Relaxed point defects in Si2Al35P35 (P3m1)

Each is one defect in a periodic cell, named by the atoms that it adds and removes. Nearby atoms may have rearranged, and its site needn't be the most stable one. Unless it was free, the lattice is the bulk crystal's, which may come from another functional.

One Al vacancy (Al34P35Si2, charge +1, atomic moments summing to 0.9 μB), relaxed in r2SCAN:
71
Lattice="-5.8004 -10.0466 0 -11.6008 0 0 0 0 -12.7101" pbc="T T T"
Al -9.626 -10.027 -12.706
Al -11.624 -6.76 -12.704
Al -7.747 -6.699 -12.701
Al -3.872 -6.63 -12.693
Al -13.489 -3.35 -12.696
Al -5.807 -3.27 -12.608
Si -16.954 -9.822 -10.541
P -14.547 -9.815 -10.49
P -9.215 -9.961 -10.38
P -9.702 -3.568 -10.354
P -11.691 -6.898 -10.327
P -7.765 -6.665 -10.331
P -3.922 -6.434 -10.327
P -13.449 -3.337 -10.326
P -5.832 -3.178 -10.234
Al -13.761 -7.762 -9.507
Al -9.673 -7.827 -9.474
Al -5.787 -7.629 -9.529
Al -11.642 -4.649 -9.528
Al -7.675 -4.442 -9.494
Al -3.885 -4.242 -9.485
Al -1.57 -1.155 -9.502
Al -9.711 -1.513 -9.342
P -13.57 -7.838 -7.154
P -5.787 -7.803 -7.156
P -11.596 -4.529 -7.154
P -5.766 -1.156 -7.219
P -1.856 -1.134 -7.153
P -9.658 -7.83 -7.118
P -7.71 -4.488 -7.125
P -3.84 -4.442 -7.12
P -9.667 -1.198 -7.054
Al -17.382 -10.028 -6.355
Al -11.62 -6.748 -6.351
Al -7.688 -0.042 -6.415
Al -3.849 -0.043 -6.412
Al -7.724 -6.712 -6.337
Al -3.871 -6.678 -6.345
Al -13.496 -3.367 -6.338
Al -9.665 -3.449 -6.318
Al -5.785 -3.338 -6.339
P -5.796 -10.028 -3.995
P -11.618 -6.736 -3.974
P -7.743 -6.701 -3.959
P -3.878 -6.663 -3.965
P -13.518 -3.358 -3.956
P -9.676 -3.413 -3.956
P -7.731 -0.017 -4.008
P -3.872 -0.033 -3.989
P -5.812 -3.321 -3.948
Al -9.677 -1.152 -3.294
Al -13.565 -7.825 -3.204
Al -9.672 -7.841 -3.199
Al -5.796 -7.801 -3.216
Al -11.61 -4.513 -3.168
Al -7.715 -4.47 -3.159
Al -3.876 -4.428 -3.163
Al -1.91 -1.114 -3.223
Al -5.813 -1.099 -3.126
P -9.754 -1.158 -0.913
P -5.789 -7.851 -0.822
P -13.583 -7.792 -0.819
P -9.662 -7.812 -0.808
P -11.607 -4.526 -0.791
P -7.692 -4.449 -0.774
P -3.88 -4.383 -0.775
P -1.84 -1.081 -0.812
P -5.855 -1.036 -0.707
Si -17.349 -10.035 -0.133
Al -13.706 -10.008 -0.03
Al -9.689 -3.407 -0.02

One Al vacancy (Al34P35Si2, charge -1), loosely relaxed in r2SCAN:
71
Lattice="-5.8004 -10.0466 0 -11.6008 0 0 0 0 -12.7101" pbc="T T T"
Al -11.584 -6.767 -12.688
Al -15.451 -6.709 -12.68
Al -7.743 -6.639 -12.677
Al -9.703 -3.363 -12.681
Al -13.592 -10.019 -12.621
Al -5.783 -3.314 -12.577
P -8.712 -9.853 -10.496
Si -6.266 -9.817 -10.523
P -11.561 -6.91 -10.315
P -3.868 -6.666 -10.319
P -7.733 -6.445 -10.312
P -13.525 -3.559 -10.341
P -9.758 -3.368 -10.317
P -5.761 -3.076 -10.27
P -8.048 -0.034 -10.325
Al -4.017 -4.432 -9.559
Al -13.605 -7.921 -9.524
Al -9.495 -7.793 -9.507
Al -5.844 -7.636 -9.541
Al -11.581 -4.655 -9.538
Al -7.645 -4.216 -9.541
Al -9.928 -1.133 -9.539
Al -1.886 -1.497 -9.329
P -5.795 -1.099 -7.28
P -5.814 -7.795 -7.158
P -11.598 -4.521 -7.157
P -3.902 -4.459 -7.15
P -9.711 -1.115 -7.156
P -13.555 -7.834 -7.137
P -9.625 -7.839 -7.138
P -7.724 -4.41 -7.142
P -1.941 -1.173 -7.038
Al -5.804 -10.033 -6.37
Al -11.597 -6.754 -6.377
Al -3.875 -6.686 -6.363
Al -7.73 -6.649 -6.364
Al -9.687 -3.352 -6.372
Al -7.671 -0.057 -6.395
Al -3.968 -0.052 -6.358
Al -13.545 -3.436 -6.341
Al -5.801 -3.226 -6.35
P -5.812 -10.028 -3.998
P -11.603 -6.74 -3.984
P -7.741 -6.661 -3.974
P -3.875 -6.697 -3.97
P -13.537 -3.406 -3.965
P -9.696 -3.356 -3.975
P -7.747 -0.025 -3.97
P -3.869 -0.004 -3.959
P -5.802 -3.319 -3.947
Al -1.923 -1.147 -3.276
Al -13.548 -7.841 -3.184
Al -9.649 -7.817 -3.186
Al -5.816 -7.8 -3.217
Al -11.599 -4.514 -3.176
Al -3.895 -4.469 -3.16
Al -7.731 -4.426 -3.169
Al -9.695 -1.115 -3.21
Al -5.799 -1.098 -3.11
P -1.832 -1.157 -0.899
P -5.813 -7.853 -0.819
P -13.534 -7.82 -0.804
P -9.623 -7.813 -0.807
P -11.587 -4.531 -0.793
P -3.883 -4.463 -0.785
P -7.716 -4.403 -0.79
P -9.749 -1.089 -0.806
P -5.771 -1.062 -0.713
Si -5.838 -10.038 -0.108
Al -13.508 -3.404 -0.004
Al -3.732 -0.001 -0.03

One Al vacancy (Al34P35Si2, charge -3), relaxed in r2SCAN:
71
Lattice="-5.8004 -10.0466 0 -11.6008 0 0 0 0 -12.7101" pbc="T T T"
Si -11.595 -0.031 -10.414
P -7.711 -0.009 -10.414
P -15.437 -6.698 -10.336
P -11.619 -6.701 -10.327
P -7.737 -6.681 -10.33
P -1.958 -3.373 -10.335
P -9.664 -3.337 -10.331
P -5.802 -3.328 -10.332
P -3.909 -0.009 -10.328
Al -9.674 -7.818 -9.565
Al -5.78 -7.816 -9.591
Al -11.592 -4.463 -9.556
Al -3.885 -4.484 -9.559
Al -7.737 -4.447 -9.57
Al -9.57 -1.065 -9.571
Al -1.96 -1.118 -9.577
Al -13.53 -7.923 -9.547
Al -5.885 -1.063 -9.538
P -9.658 -7.81 -7.159
P -5.792 -7.803 -7.173
P -11.597 -4.458 -7.155
P -7.727 -4.461 -7.162
P -3.862 -4.469 -7.155
P -1.937 -1.121 -7.165
P -13.525 -7.807 -7.138
P -9.66 -1.12 -7.149
P -5.785 -1.118 -7.133
Al -7.723 -6.695 -6.354
Al -11.597 -0.001 -6.385
Al -15.461 -6.704 -6.338
Al -11.6 -6.694 -6.342
Al -9.663 -3.338 -6.345
Al -5.795 -3.344 -6.342
Al -1.935 -3.345 -6.346
Al -7.732 -0.002 -6.328
Al -3.861 -0.002 -6.342
P -9.676 -10.039 -3.964
P -15.462 -6.703 -3.957
P -11.606 -6.696 -3.963
P -7.737 -6.693 -3.962
P -1.944 -3.352 -3.957
P -9.672 -3.343 -3.963
P -5.803 -3.347 -3.965
P -7.742 -0.005 -3.956
P -0.014 -0.004 -4.002
Al -5.795 -7.83 -3.177
Al -7.733 -4.453 -3.151
Al -1.939 -1.103 -3.165
Al -13.528 -7.819 -3.064
Al -9.673 -7.809 -3.147
Al -11.596 -4.466 -3.144
Al -3.881 -4.473 -3.136
Al -9.691 -1.102 -3.111
Al -5.799 -1.116 -3.078
P -13.497 -7.94 -0.76
P -5.781 -7.904 -0.788
P -9.668 -7.802 -0.773
P -11.582 -4.468 -0.771
P -3.881 -4.497 -0.766
P -7.725 -4.438 -0.776
P -5.853 -1.07 -0.774
P -1.911 -1.063 -0.777
P -9.704 -1.031 -0.782
Al -15.344 -6.78 -0.026
Al -11.686 -6.729 -0.027
Al -7.727 -6.701 0
Al -13.534 -3.353 -0.014
Al -9.691 -3.248 -0.013
Al -5.775 -3.248 -0.032
Si -11.562 -0.068 -0.044
Al -3.946 -0.03 -0.019

One Al vacancy (Al34P35Si2, charge -2, atomic moments summing to 0.5 μB), relaxed in r2SCAN:
71
Lattice="-5.8004 -10.0466 0 -11.6008 0 0 0 0 -12.7101" pbc="T T T"
Al -9.668 -10.027 -12.67
Al -15.455 -6.702 -12.665
Al -11.608 -6.697 -12.678
Al -7.75 -6.704 -12.666
Al -13.526 -3.353 -12.679
Al -9.675 -3.348 -12.67
Si -0.004 -0.002 -12.698
Al -13.531 -10.028 -12.624
Al -5.803 -3.354 -12.6
Si -0.011 -0.018 -10.37
P -9.671 -10.043 -10.34
P -11.623 -6.705 -10.307
P -7.766 -6.668 -10.304
P -3.86 -6.681 -10.305
P -9.657 -3.377 -10.309
P -1.976 -3.392 -10.316
P -5.81 -3.226 -10.298
P -7.631 -0.05 -10.315
Al -13.559 -7.901 -9.565
Al -5.812 -7.785 -9.568
Al -7.647 -4.419 -9.574
Al -3.985 -4.437 -9.574
Al -9.567 -1.12 -9.565
Al -9.681 -7.847 -9.54
Al -11.612 -4.464 -9.538
Al -2.016 -1.161 -9.532
P -13.536 -7.834 -7.157
P -5.799 -7.8 -7.162
P -7.712 -4.455 -7.162
P -3.887 -4.458 -7.162
P -9.633 -1.113 -7.159
P -5.785 -1.104 -7.24
P -9.662 -7.827 -7.146
P -11.599 -4.459 -7.149
P -1.952 -1.111 -7.141
Al -15.458 -6.689 -6.379
Al -11.607 -6.709 -6.387
Al -7.739 -6.684 -6.375
Al -9.648 -3.343 -6.381
Al -1.955 -3.349 -6.381
Al -5.799 -3.246 -6.38
Al -11.59 -0.007 -6.419
Al -7.641 -0.048 -6.368
Al -3.949 -0.043 -6.356
P -13.546 -10.045 -3.962
P -9.666 -10.039 -3.953
P -11.613 -6.697 -3.987
P -7.739 -6.697 -3.977
P -3.871 -6.695 -3.978
P -9.672 -3.35 -3.978
P -5.809 -3.357 -3.976
P -1.943 -3.355 -3.979
P -0.005 0 -4.019
Al -13.541 -7.818 -3.169
Al -9.674 -7.808 -3.175
Al -5.802 -7.825 -3.206
Al -11.605 -4.466 -3.178
Al -7.73 -4.463 -3.168
Al -3.883 -4.461 -3.166
Al -9.68 -1.106 -3.197
Al -5.804 -1.123 -3.167
Al -1.925 -1.11 -3.205
P -5.798 -7.884 -0.802
P -13.533 -7.811 -0.793
P -9.672 -7.799 -0.799
P -11.594 -4.463 -0.792
P -7.73 -4.464 -0.791
P -3.872 -4.459 -0.79
P -9.729 -1.073 -0.797
P -5.794 -1.124 -0.796
P -1.868 -1.082 -0.807

One Si vacancy (Al35P35Si, charge +2), loosely relaxed in r2SCAN:
71
Lattice="-5.8004 -10.0466 0 -11.6008 0 0 0 0 -12.7101" pbc="T T T"
Al -11.595 -6.699 -12.681
Al -5.792 -3.349 -12.697
Si -5.807 -10.045 -12.478
P -13.52 -10.016 -10.329
P -9.689 -10.018 -10.33
P -15.437 -6.709 -10.329
P -11.604 -6.701 -10.294
P -7.776 -6.699 -10.324
P -13.517 -3.385 -10.331
P -9.684 -3.393 -10.325
P -5.802 -3.352 -10.311
Al -13.517 -7.806 -9.461
Al -9.687 -7.807 -9.463
Al -11.602 -4.49 -9.462
Al -7.721 -4.463 -9.492
Al -3.881 -4.462 -9.491
Al -5.802 -1.134 -9.49
Al -5.808 -7.514 -9.437
Al -9.38 -1.291 -9.423
Al -2.183 -1.262 -9.448
P -13.532 -7.816 -7.103
P -9.665 -7.813 -7.104
P -5.799 -7.816 -7.128
P -11.596 -4.468 -7.102
P -7.731 -4.465 -7.122
P -3.861 -4.466 -7.121
P -9.666 -1.117 -7.121
P -5.798 -1.114 -7.12
P -1.927 -1.115 -7.133
Al -13.523 -10.04 -6.303
Al -9.676 -10.039 -6.312
Al -15.455 -6.694 -6.308
Al -11.601 -6.7 -6.308
Al -7.746 -6.692 -6.309
Al -13.53 -3.361 -6.309
Al -9.667 -3.365 -6.305
Al -5.798 -3.35 -6.326
Al -0.001 -0.001 -6.343
P -5.805 -3.353 -3.956
P -0.009 -0.004 -3.976
P -11.608 -6.702 -3.943
P -7.733 -6.703 -3.932
P -3.886 -6.707 -3.93
P -9.672 -3.341 -3.926
P -1.941 -3.341 -3.931
P -7.752 -0.012 -3.925
P -3.866 -0.01 -3.934
Al -13.538 -7.815 -3.159
Al -9.675 -7.816 -3.16
Al -11.605 -4.471 -3.159
Al -7.73 -4.462 -3.159
Al -3.877 -4.465 -3.161
Al -5.805 -1.128 -3.161
Al -5.809 -7.844 -3.144
Al -9.7 -1.105 -3.139
Al -1.917 -1.105 -3.144
P -13.519 -7.808 -0.779
P -9.669 -7.811 -0.779
P -11.596 -4.476 -0.779
P -7.722 -4.459 -0.776
P -3.863 -4.467 -0.78
P -5.8 -1.121 -0.78
P -5.8 -7.913 -0.723
P -9.756 -1.066 -0.715
P -1.848 -1.068 -0.726
Al -13.542 -10.033 -0.005
Al -9.663 -10.038 -0.005
Al -15.458 -6.714 -0.006
Al -7.742 -6.705 0.001
Al -13.518 -3.35 -0.007
Al -9.678 -3.354 0.001

One Si vacancy (Al35P35Si, charge -2), loosely relaxed in r2SCAN:
71
Lattice="-5.8004 -10.0466 0 -11.6008 0 0 0 0 -12.7101" pbc="T T T"
Al -9.673 -10.045 -12.666
Al -3.914 -6.758 -12.661
Al -11.624 -6.714 -12.694
Al -7.753 -6.712 -12.678
Al -13.529 -3.359 -12.664
Al -9.694 -3.36 -12.676
Al -5.796 -3.352 -12.696
Al -7.806 -0.01 -12.658
Si -0.135 -0.08 -12.463
P -4.006 -6.788 -10.288
P -11.672 -6.748 -10.324
P -7.778 -6.654 -10.318
P -9.66 -3.409 -10.316
P -5.781 -3.342 -10.323
P -1.871 -3.213 -10.321
P -7.874 -0.072 -10.287
P -3.721 -0.022 -10.323
Al -1.045 -0.587 -9.757
Al -13.625 -7.865 -9.55
Al -9.684 -7.835 -9.58
Al -11.628 -4.483 -9.58
Al -3.81 -4.451 -9.572
Al -5.761 -1.079 -9.573
Al -6.037 -8.087 -9.516
Al -7.721 -4.453 -9.531
Al -10.018 -1.175 -9.524
P -1.821 -1.052 -7.284
P -9.647 -7.797 -7.17
P -11.576 -4.462 -7.171
P -3.817 -4.439 -7.168
P -5.754 -1.092 -7.166
P -13.533 -7.812 -7.148
P -5.78 -7.786 -7.118
P -7.706 -4.449 -7.138
P -9.63 -1.113 -7.118
Al -11.591 -6.696 -6.38
Al -7.712 -6.692 -6.354
Al -3.86 -6.67 -6.352
Al -9.653 -3.333 -6.357
Al -5.763 -3.33 -6.381
Al -1.887 -3.261 -6.427
Al -7.706 -0.006 -6.352
Al -3.769 -0.006 -6.427
Al -17.366 -10.029 -6.333
P -11.612 -6.706 -3.985
P -7.741 -6.699 -3.96
P -3.881 -6.701 -3.955
P -9.673 -3.351 -3.961
P -5.797 -3.346 -3.98
P -1.937 -3.349 -4.014
P -7.744 -0.01 -3.954
P -3.869 -0.004 -4.014
P -0.002 0.001 -3.959
Al -13.544 -7.819 -3.168
Al -9.675 -7.824 -3.184
Al -11.612 -4.469 -3.186
Al -7.732 -4.463 -3.172
Al -3.86 -4.464 -3.172
Al -5.796 -1.11 -3.169
Al -1.936 -1.118 -3.207
Al -5.814 -7.835 -3.143
Al -9.693 -1.115 -3.144
P -13.558 -7.829 -0.787
P -9.685 -7.819 -0.805
P -11.612 -4.484 -0.809
P -7.733 -4.463 -0.794
P -3.87 -4.5 -0.783
P -9.793 -1.09 -0.752
P -5.832 -1.11 -0.779
P -1.932 -1.12 -0.839
P -5.842 -7.943 -0.749

One Si vacancy (Al35P35Si, charge -4), relaxed in r2SCAN:
71
Lattice="-5.8004 -10.0466 0 -11.6008 0 0 0 0 -12.7101" pbc="T T T"
Si -0.019 -0.011 -10.788
P -11.595 -6.697 -10.361
P -7.707 -6.707 -10.359
P -3.885 -6.698 -10.358
P -5.813 -3.354 -10.367
P -9.662 -3.32 -10.359
P -1.956 -3.342 -10.359
P -7.751 -0.02 -10.355
P -3.866 -0.026 -10.356
Al -5.791 -8.004 -9.613
Al -13.548 -7.825 -9.609
Al -9.637 -7.831 -9.609
Al -7.764 -4.482 -9.599
Al -3.86 -4.479 -9.592
Al -11.598 -4.435 -9.609
Al -5.809 -1.1 -9.594
Al -9.836 -1.014 -9.606
Al -1.789 -1.039 -9.607
P -13.522 -7.811 -7.199
P -9.659 -7.815 -7.197
P -5.788 -7.809 -7.178
P -11.593 -4.461 -7.198
P -7.729 -4.466 -7.191
P -3.866 -4.464 -7.189
P -9.655 -1.115 -7.173
P -5.797 -1.117 -7.19
P -1.932 -1.118 -7.174
Al -17.397 -10.045 -6.355
Al -11.592 -6.695 -6.387
Al -7.715 -6.704 -6.38
Al -3.869 -6.702 -6.379
Al -9.66 -3.334 -6.377
Al -5.802 -3.349 -6.38
Al -1.934 -3.339 -6.381
Al -7.739 -0.004 -6.375
Al -3.856 -0.009 -6.378
P -13.538 -10.042 -3.996
P -15.465 -6.698 -4.001
P -11.597 -6.698 -3.996
P -7.736 -6.697 -3.999
P -9.674 -3.35 -3.997
P -5.806 -3.352 -3.99
P -1.938 -3.356 -4.003
P -3.875 -0.003 -3.999
P -0.009 -0.002 -3.984
Al -13.534 -7.813 -3.177
Al -9.657 -7.82 -3.177
Al -11.603 -4.459 -3.175
Al -7.747 -4.469 -3.163
Al -3.859 -4.472 -3.168
Al -5.806 -1.107 -3.167
Al -5.797 -7.808 -3.107
Al -9.666 -1.115 -3.102
Al -1.944 -1.125 -3.108
P -5.781 -7.897 -0.81
P -13.53 -7.812 -0.803
P -9.635 -7.825 -0.804
P -7.755 -4.473 -0.793
P -3.847 -4.475 -0.795
P -11.594 -4.448 -0.801
P -9.741 -1.053 -0.802
P -5.803 -1.095 -0.796
P -1.871 -1.084 -0.811
Al -7.625 -6.741 -0.052
Al -3.949 -6.734 -0.056
Al -5.806 -3.351 -0.057
Al -1.946 -3.253 -0.056
Al -9.658 -3.232 -0.053
Al -7.811 -0.052 -0.053
Al -3.789 -0.065 -0.052
Al -11.581 -6.697 -0.044

One Si vacancy (Al35P35Si, charge +1, atomic moments summing to 0.4 μB), loosely relaxed in r2SCAN:
71
Lattice="-5.8004 -10.0466 0 -11.6008 0 0 0 0 -12.7101" pbc="T T T"
Al -13.543 -10.028 -12.685
Al -9.657 -10.035 -12.684
Al -15.456 -6.719 -12.686
Al -11.594 -6.697 -12.679
Al -7.745 -6.708 -12.678
Al -9.683 -3.355 -12.679
Al -13.515 -3.346 -12.685
Al -5.792 -3.348 -12.682
Si -5.798 -10.043 -12.617
P -13.564 -10.038 -10.303
P -9.644 -10.041 -10.303
P -15.478 -6.737 -10.305
P -11.605 -6.701 -10.3
P -7.736 -6.723 -10.299
P -5.803 -3.353 -10.303
P -13.515 -3.33 -10.305
P -9.687 -3.343 -10.299
Al -13.528 -7.811 -9.487
Al -9.677 -7.813 -9.491
Al -5.811 -7.818 -9.465
Al -11.605 -4.476 -9.49
Al -7.726 -4.465 -9.493
Al -3.879 -4.462 -9.489
Al -9.645 -1.14 -9.451
Al -5.8 -1.132 -9.488
Al -1.912 -1.102 -9.472
P -13.531 -7.815 -7.114
P -9.667 -7.814 -7.117
P -5.801 -7.827 -7.109
P -11.598 -4.468 -7.115
P -7.733 -4.467 -7.119
P -3.862 -4.468 -7.117
P -9.674 -1.114 -7.101
P -5.798 -1.116 -7.115
P -1.924 -1.113 -7.109
Al -13.529 -10.042 -6.317
Al -9.67 -10.042 -6.321
Al -15.463 -6.701 -6.322
Al -11.6 -6.699 -6.321
Al -7.743 -6.699 -6.321
Al -13.53 -3.355 -6.32
Al -9.67 -3.361 -6.316
Al -5.799 -3.351 -6.324
Al -0.005 -0.003 -6.306
P -11.608 -6.702 -3.946
P -7.74 -6.701 -3.938
P -3.879 -6.705 -3.938
P -9.673 -3.352 -3.933
P -5.805 -3.352 -3.945
P -1.943 -3.35 -3.937
P -7.744 -0.007 -3.934
P -3.873 -0.008 -3.938
P -0.006 -0.003 -3.945
Al -13.538 -7.815 -3.156
Al -9.674 -7.818 -3.156
Al -5.809 -7.829 -3.16
Al -11.608 -4.471 -3.155
Al -9.685 -1.114 -3.158
Al -1.927 -1.112 -3.162
Al -7.733 -4.466 -3.149
Al -3.874 -4.469 -3.149
Al -5.805 -1.123 -3.148
P -5.801 -7.879 -0.756
P -13.52 -7.807 -0.776
P -9.667 -7.813 -0.776
P -11.598 -4.471 -0.775
P -7.725 -4.46 -0.763
P -3.86 -4.469 -0.763
P -9.724 -1.084 -0.751
P -5.799 -1.115 -0.763
P -1.869 -1.08 -0.759

One Si vacancy (Al35P35Si, charge -1, atomic moments summing to 0.3 μB), loosely relaxed in r2SCAN:
71
Lattice="-5.8004 -10.0466 0 -11.6008 0 0 0 0 -12.7101" pbc="T T T"
Al -9.674 -10.041 -12.69
Al -3.909 -6.76 -12.675
Al -11.621 -6.712 -12.704
Al -7.75 -6.718 -12.685
Al -13.529 -3.358 -12.691
Al -9.696 -3.352 -12.684
Al -5.798 -3.35 -12.702
Al -7.806 -0.005 -12.672
Si -0.157 -0.089 -12.545
P -3.957 -6.772 -10.296
P -11.639 -6.722 -10.33
P -7.732 -6.691 -10.314
P -9.663 -3.352 -10.313
P -5.78 -3.338 -10.326
P -1.849 -3.196 -10.332
P -7.836 -0.043 -10.294
P -3.698 -0.006 -10.332
Al -1.245 -0.708 -9.731
Al -9.667 -7.819 -9.569
Al -11.605 -4.467 -9.568
Al -3.816 -4.427 -9.558
Al -5.742 -1.092 -9.558
Al -5.93 -8.046 -9.472
Al -13.581 -7.843 -9.543
Al -7.72 -4.455 -9.529
Al -9.924 -1.109 -9.474
P -1.85 -1.07 -7.256
P -9.653 -7.798 -7.17
P -11.579 -4.466 -7.169
P -3.83 -4.445 -7.168
P -5.764 -1.098 -7.166
P -13.529 -7.813 -7.149
P -5.782 -7.801 -7.099
P -7.711 -4.454 -7.142
P -9.643 -1.112 -7.099
Al -11.593 -6.697 -6.371
Al -7.725 -6.692 -6.351
Al -13.497 -3.288 -6.415
Al -9.657 -3.347 -6.351
Al -5.772 -3.334 -6.371
Al -3.795 -0.001 -6.414
Al -17.387 -10.042 -6.32
Al -15.453 -6.677 -6.349
Al -7.708 0 -6.347
P -11.615 -6.707 -3.983
P -7.745 -6.699 -3.961
P -3.885 -6.706 -3.957
P -9.677 -3.356 -3.96
P -1.942 -3.359 -4.015
P -5.801 -3.349 -3.974
P -7.751 -0.01 -3.954
P -3.88 -0.003 -4.013
P -0.013 -0.007 -3.958
Al -13.546 -7.82 -3.171
Al -9.677 -7.824 -3.187
Al -5.82 -7.838 -3.156
Al -11.614 -4.472 -3.187
Al -7.736 -4.465 -3.168
Al -3.865 -4.47 -3.172
Al -9.699 -1.12 -3.155
Al -5.804 -1.113 -3.172
Al -1.952 -1.127 -3.23
P -1.956 -1.131 -0.871
P -5.841 -7.942 -0.762
P -13.556 -7.827 -0.79
P -9.683 -7.816 -0.807
P -11.61 -4.483 -0.808
P -7.736 -4.465 -0.785
P -3.874 -4.501 -0.781
P -9.797 -1.086 -0.759
P -5.835 -1.109 -0.781

One Si vacancy (Al35P35Si, charge -3, atomic moments summing to 0.4 μB), relaxed in r2SCAN:
71
Lattice="-5.8004 -10.0466 0 -11.6008 0 0 0 0 -12.7101" pbc="T T T"
Si -0.009 -0.006 -10.457
P -11.6 -6.698 -10.367
P -7.735 -6.683 -10.381
P -3.861 -6.676 -10.381
P -9.653 -3.358 -10.381
P -5.808 -3.352 -10.375
P -1.955 -3.374 -10.382
P -7.715 -0.009 -10.381
P -3.895 -0.008 -10.381
Al -13.545 -7.823 -9.596
Al -9.649 -7.822 -9.596
Al -5.795 -7.828 -9.618
Al -7.749 -4.475 -9.591
Al -3.862 -4.472 -9.587
Al -11.596 -4.448 -9.597
Al -9.679 -1.106 -9.615
Al -5.803 -1.107 -9.588
Al -1.934 -1.12 -9.622
P -13.524 -7.811 -7.194
P -9.656 -7.815 -7.194
P -5.791 -7.806 -7.192
P -11.594 -4.461 -7.194
P -7.728 -4.464 -7.191
P -3.863 -4.465 -7.189
P -9.653 -1.118 -7.189
P -5.796 -1.116 -7.189
P -1.932 -1.119 -7.195
Al -11.591 -6.695 -6.385
Al -7.718 -6.7 -6.374
Al -3.869 -6.702 -6.375
Al -9.662 -3.338 -6.371
Al -5.799 -3.349 -6.382
Al -1.932 -3.339 -6.377
Al -11.597 0.001 -6.375
Al -7.737 -0.003 -6.373
Al -3.855 -0.008 -6.377
P -11.601 -6.698 -4
P -7.728 -6.704 -3.994
P -3.877 -6.707 -3.996
P -5.806 -3.35 -4.002
P -9.674 -3.336 -3.991
P -1.94 -3.344 -3.999
P -7.751 -0.003 -3.994
P -3.867 -0.008 -3.999
P -0.009 -0.003 -3.996
Al -13.537 -7.816 -3.185
Al -9.661 -7.82 -3.186
Al -11.603 -4.458 -3.185
Al -7.745 -4.469 -3.182
Al -3.864 -4.472 -3.187
Al -5.808 -1.108 -3.186
Al -5.8 -7.826 -3.086
Al -9.683 -1.106 -3.08
Al -1.934 -1.116 -3.091
P -5.781 -7.922 -0.769
P -13.531 -7.815 -0.812
P -9.643 -7.821 -0.813
P -7.748 -4.473 -0.814
P -3.854 -4.472 -0.817
P -11.591 -4.447 -0.812
P -5.801 -1.101 -0.816
P -1.854 -1.076 -0.778
P -9.761 -1.045 -0.762
Al -11.587 -6.694 -0.054
Al -7.634 -6.735 -0.078
Al -3.942 -6.727 -0.078
Al -5.806 -3.351 -0.068
Al -1.949 -3.266 -0.078
Al -9.649 -3.245 -0.078
Al -7.801 -0.054 -0.078
Al -3.798 -0.06 -0.078

One P vacancy (Al35P34Si2, charge +1), loosely relaxed in r2SCAN:
71
Lattice="-5.8004 -10.0466 0 -11.6008 0 0 0 0 -12.7101" pbc="T T T"
Al -9.649 -10.024 -12.705
Al -15.467 -6.703 -12.7
Al -11.582 -6.693 -12.704
Al -7.745 -6.703 -12.707
Al -9.677 -3.373 -12.707
Al -5.796 -3.361 -12.701
Al -13.516 -3.348 -12.702
Al -13.545 -10.043 -12.589
Si -5.794 -10.011 -10.405
P -9.699 -10.034 -10.338
P -11.578 -6.711 -10.328
P -7.743 -6.678 -10.338
P -3.879 -6.677 -10.332
P -9.64 -3.374 -10.341
P -5.818 -3.351 -10.33
P -1.949 -3.362 -10.334
Al -9.662 -1.139 -9.571
Al -5.819 -1.114 -9.56
Al -9.642 -7.814 -9.514
Al -5.814 -7.773 -9.529
Al -13.54 -7.734 -9.523
Al -7.732 -4.48 -9.52
Al -11.618 -4.446 -9.511
Al -3.862 -4.449 -9.517
Al -1.947 -1.145 -9.526
P -13.538 -7.836 -7.162
P -9.638 -1.114 -7.183
P -5.819 -1.105 -7.177
P -9.658 -7.812 -7.14
P -5.798 -7.802 -7.147
P -11.599 -4.466 -7.14
P -7.731 -4.469 -7.144
P -3.863 -4.46 -7.144
P -1.94 -1.12 -7.148
Al -17.395 -10.045 -6.402
Al -11.598 -6.706 -6.359
Al -3.874 -6.696 -6.356
Al -9.66 -3.346 -6.362
Al -5.806 -3.346 -6.363
Al -3.873 0 -6.361
Al -7.728 -6.697 -6.346
Al -1.933 -3.345 -6.349
Al -7.736 -0.009 -6.331
P -15.464 -6.703 -3.965
P -11.621 -6.711 -3.969
P -7.739 -6.701 -3.972
P -1.94 -3.353 -3.969
P -9.674 -3.344 -3.971
P -5.806 -3.34 -3.973
P -11.597 -0.009 -4.009
P -7.742 -0.004 -3.954
P -3.887 -0.01 -3.967
Al -9.673 -7.817 -3.193
Al -5.802 -7.829 -3.219
Al -11.605 -4.471 -3.19
Al -7.734 -4.464 -3.193
Al -3.874 -4.463 -3.185
Al -9.675 -1.11 -3.185
Al -5.818 -1.117 -3.151
Al -1.927 -1.112 -3.218
Al -13.542 -7.831 -3.148
P -5.8 -7.879 -0.816
P -9.665 -7.811 -0.812
P -11.601 -4.47 -0.806
P -7.721 -4.461 -0.812
P -3.86 -4.462 -0.801
P -9.718 -1.081 -0.761
P -1.86 -1.077 -0.812
P -13.524 -7.83 -0.736
P -5.81 -1.111 -0.743
Si -5.802 -10.032 -0.015
